Relaxed point defects in LaLiMo6Se6S2 (P1)

Each is one defect in a periodic cell, named by the atoms that it adds and removes. Nearby atoms may have rearranged, and its site needn't be the most stable one. Unless it was free, the lattice is the bulk crystal's, which may come from another functional.

One Se vacancy (La4Li4Mo24S8Se23), relaxed in r2SCAN+rVV10:
63
Lattice="6.7714 6.5644 6.8529 6.8391 -6.609 -6.879 20.3543 -6.2393 -20.5732" pbc="T T T"
Mo 24.352 -9.951 -22.269
Se 22.093 -8.77 -21.412
Li 23.805 -7.029 -20.903
Li 30.576 -7.049 -20.916
S 22.031 -4.655 -18.902
Se 24.717 -7.129 -18.738
Se 21.231 -8.061 -18.022
Mo 24.143 -4.69 -17.725
Mo 30.981 -4.696 -17.743
Mo 18.775 -9.168 -17.512
Mo 21.989 -3.478 -16.792
Mo 28.816 -3.486 -16.826
Mo 16.594 -7.985 -16.598
Se 26.344 -4.621 -16.384
Se 19.551 -4.628 -16.33
Se 16.09 -5.508 -15.553
Se 22.89 -5.576 -15.53
S 18.733 -8.006 -15.381
Mo 24.283 -3.375 -15.394
Se 22.019 -2.198 -14.519
Li 16.973 -7.161 -14.004
La 20.413 -6.335 -13.775
Se 18.656 -3.911 -12.929
Se 25.452 -3.891 -12.919
S 15.265 -4.885 -12.057
Mo 16.438 -2.742 -12.062
Mo 23.243 -2.741 -12.048
Se 24.679 -0.523 -11.857
Se 21.192 -1.465 -11.141
Mo 17.386 -4.88 -10.871
Mo 18.743 -2.613 -10.675
Mo 15.217 -3.683 -9.944
Mo 16.571 -1.421 -9.754
Se 12.768 -4.785 -9.443
Se 9.325 -5.714 -8.667
Mo 17.52 -3.575 -8.549
Mo 10.712 -3.52 -8.502
S 18.715 -1.458 -8.54
Se 15.276 -2.377 -7.678
Se 8.439 -2.323 -7.597
Li 16.993 -0.619 -7.139
La 20.317 0.416 -7.082
Se 11.908 -4.092 -6.084
Mo 9.651 -2.909 -5.159
S 15.261 1.748 -5.169
Se 11.105 -0.699 -4.995
Se 18.077 -0.71 -5.016
Se 14.484 -1.63 -4.32
Mo 17.368 1.726 -3.977
Mo 5.231 -2.794 -3.815
Mo 11.983 -2.779 -3.833
Mo 15.183 2.914 -3.047
Mo 3.067 -1.554 -2.913
Mo 9.777 -1.648 -2.935
Se 12.734 1.766 -2.608
Se 9.243 0.838 -1.849
S 5.214 -1.606 -1.703
S 11.972 -1.623 -1.687
La 13.607 0.025 -0.067
La 6.791 0.102 -0.019
Se 11.906 2.499 0.779
S 8.533 1.598 1.624
Mo 9.711 3.702 1.639
